Relaxed point defects in Ge4TeSe3 (Pmn21)

Each is one defect in a periodic cell, named by the atoms that it adds and removes. Nearby atoms may have rearranged, and its site needn't be the most stable one. Unless it was free, the lattice is the bulk crystal's, which may come from another functional.

Ge in place of one Te atom (Ge33Se24Te7), loosely relaxed in r2SCAN+rVV10:
64
Lattice="0 0 -11.6452 11.4305 0 -5.8226 0 -11.6346 -5.8226" pbc="T T T"
Ge 8.701 -9.984 -20.574
Ge 11.427 -10.193 -20.341
Ge 5.868 -10.226 -17.692
Ge 8.666 -7.465 -17.684
Se 2.783 -10.063 -17.328
Se 8.486 -10.023 -17.347
Te 5.643 -7.21 -17.345
Se 11.37 -7.198 -17.325
Se 8.491 -4.215 -17.334
Se 11.369 -1.378 -17.323
Ge 8.449 -10.041 -14.769
Ge 11.425 -7.239 -14.774
Ge 8.487 -4.17 -14.757
Ge 11.343 -1.262 -14.759
Ge 2.669 -9.942 -14.736
Ge 0.004 -7.501 -14.744
Ge 2.852 -4.159 -14.749
Ge 5.709 -7.063 -14.58
Ge 5.712 -1.214 -14.607
Se 5.76 -10.245 -14.37
Te 11.416 -10.189 -14.385
Se 2.812 -7.381 -14.409
Se 8.531 -7.404 -14.378
Se 5.727 -4.442 -14.403
Te 11.405 -4.36 -14.411
Se 8.552 -1.537 -14.423
Ge 0.149 -10.38 -11.951
Ge 5.901 -10.202 -11.815
Ge 2.783 -7.497 -11.836
Ge 8.662 -7.451 -11.804
Ge 5.901 -4.395 -11.846
Ge 2.802 -1.663 -11.847
Ge 8.68 -1.593 -11.844
Ge 0.185 -4.603 -11.665
Se 2.669 -10.081 -11.509
Se 8.523 -10.023 -11.501
Te 5.619 -7.213 -11.511
Se 11.357 -7.243 -11.478
Se 2.77 -4.242 -11.491
Se 8.515 -4.167 -11.517
Te 5.639 -1.388 -11.519
Se 11.397 -1.267 -11.514
Ge 11.42 -1.418 -8.952
Ge 2.843 -10.004 -8.929
Ge 8.478 -4.179 -8.942
Ge 2.863 -4.134 -8.921
Ge 5.715 -7.092 -8.774
Ge 5.686 -1.237 -8.762
Se 5.727 -10.24 -8.585
Se 2.839 -7.392 -8.594
Se 8.552 -7.356 -8.587
Se 5.707 -4.426 -8.561
Te 11.398 -4.375 -8.604
Se 2.87 -1.562 -8.589
Se 8.549 -1.561 -8.592
Ge 2.824 -7.516 -6.034
Ge 5.877 -4.399 -6.004
Ge 2.844 -1.672 -6.045
Ge 8.687 -1.654 -6.036
Ge 0.172 -10.416 -5.786
Ge 0.155 -4.635 -5.807
Se 2.75 -4.252 -5.658
Te 5.676 -1.38 -5.7
Se 2.814 -1.543 -2.771
